Relaxed crystal structures

TlCu2SbS4 (P3121), relaxed in HSE06:
{"group": "P3_121", "cell": {"a": 6.359, "c": 15.933}, "sites": [["Tl", "3a", 0.4437, 0, "1/3"], ["Sb", "3b", 0.2817, 0, "5/6"], ["Cu", "6c", 0.9144, 0.3559, 0.9118], ["S", "6c", 0.2276, 0.3418, 0.8308], ["S", "6c", 0.5302, 0.0375, 0.9492]]}

Cu2SnSiS4 (P31), relaxed in HSE06:
{"group": "P3_1", "cell": {"a": 6.089, "c": 15.231}, "sites": [["Sn", "3a", 0.5098, 0.0615, 0.341], ["Si", "3a", 0.2827, 0.0194, 0.8268], ["Cu", "3a", 0.9215, 0.3426, 0.9076], ["Cu", "3a", 0.3261, 0.8955, 0.0884], ["S", "3a", 0.2244, 0.3321, 0.8211], ["S", "3a", 0.3193, 0.2355, 0.1588], ["S", "3a", 0.4973, 0.0438, 0.9407], ["S", "3a", 0.0001, 0.5016, 0.0535]]}

TlCu2NbS4 (Ama2), relaxed in HSE06:
{"group": "Ama2", "cell": {"a": 7.571, "b": 19.052, "c": 5.597}, "sites": [["Tl", "4b", 0.75, 0.1798, 0.75], ["Nb", "4b", 0.25, 0.1077, -0.113], ["Cu", "4b", 0.25, 0.1031, 0.3881], ["Cu", "4a", 0, 0, -0.0965], ["S", "8c", 0.0056, 0.1032, 0.1279], ["S", "4b", 0.25, 0.0073, 0.655], ["S", "4b", 0.25, 0.2015, 0.6387]]}

TlCu2SbS4 (Ama2), relaxed in HSE06:
{"group": "Ama2", "cell": {"a": 10.733, "b": 11.206, "c": 6.448}, "sites": [["Tl", "4a", 0, 0, 0.556], ["Sb", "4b", 0.25, 0.1411, 0.1362], ["Cu", "8c", 0.118, 0.2856, 0.6259], ["S", "4b", 0.25, 0.9404, 0.2527], ["S", "4b", 0.25, 0.1378, 0.7705], ["S", "8c", 0.0768, 0.2422, 0.2802]]}

TlCu2AsS4 (Ama2), relaxed in HSE06:
{"group": "Ama2", "cell": {"a": 10.484, "b": 11.017, "c": 6.267}, "sites": [["Tl", "4a", 0, 0, 0.556], ["As", "4b", 0.25, 0.1428, 0.131], ["Cu", "8c", 0.1168, 0.2924, 0.6199], ["S", "4b", 0.25, 0.9527, 0.2408], ["S", "4b", 0.25, 0.1449, 0.7821], ["S", "8c", 0.0846, 0.2377, 0.2661]]}

TlCu2SbS4 (Ama2), relaxed in HSE06:
{"group": "Ama2", "cell": {"a": 7.812, "b": 19.953, "c": 6.07}, "sites": [["Tl", "4b", 0.75, 0.1726, 0.75], ["Sb", "4b", 0.25, 0.1127, 0.7906], ["Cu", "4b", 0.25, 0.0986, 0.297], ["Cu", "4a", 0, 0, 0.8176], ["S", "8c", 0.016, 0.101, 0.0314], ["S", "4b", 0.25, 0.0132, 0.5794], ["S", "4b", 0.25, 0.1965, 0.5283]]}

TlCu2SbS4 (C2221), relaxed in HSE06:
{"group": "C222_1", "cell": {"a": 5.378, "b": 24.373, "c": 5.408}, "sites": [["Tl", "4a", 0.2454, 0, 0], ["Sb", "4b", 0, 0.8594, 0.25], ["Cu", "4b", 0, 0.6352, 0.25], ["Cu", "4b", 0, 0.2495, 0.25], ["S", "8c", 0.2583, 0.804, -0.0066], ["S", "8c", 0.2421, 0.9189, 0.4947]]}

TlCu2SbS4 (C222), relaxed in HSE06:
{"group": "C222", "cell": {"a": 5.405, "b": 24.339, "c": 5.378}, "sites": [["Tl", "4k", 0.25, 0.25, 0.2455], ["Sb", "4g", 0, 0.1087, 0], ["Cu", "4h", 0, 0.616, 0.5], ["Cu", "2b", 0, 0.5, 0], ["Cu", "2d", 0, 0, 0.5], ["S", "8l", 0.26, 0.0543, 0.2608], ["S", "8l", 0.2431, 0.1689, 0.7593]]}
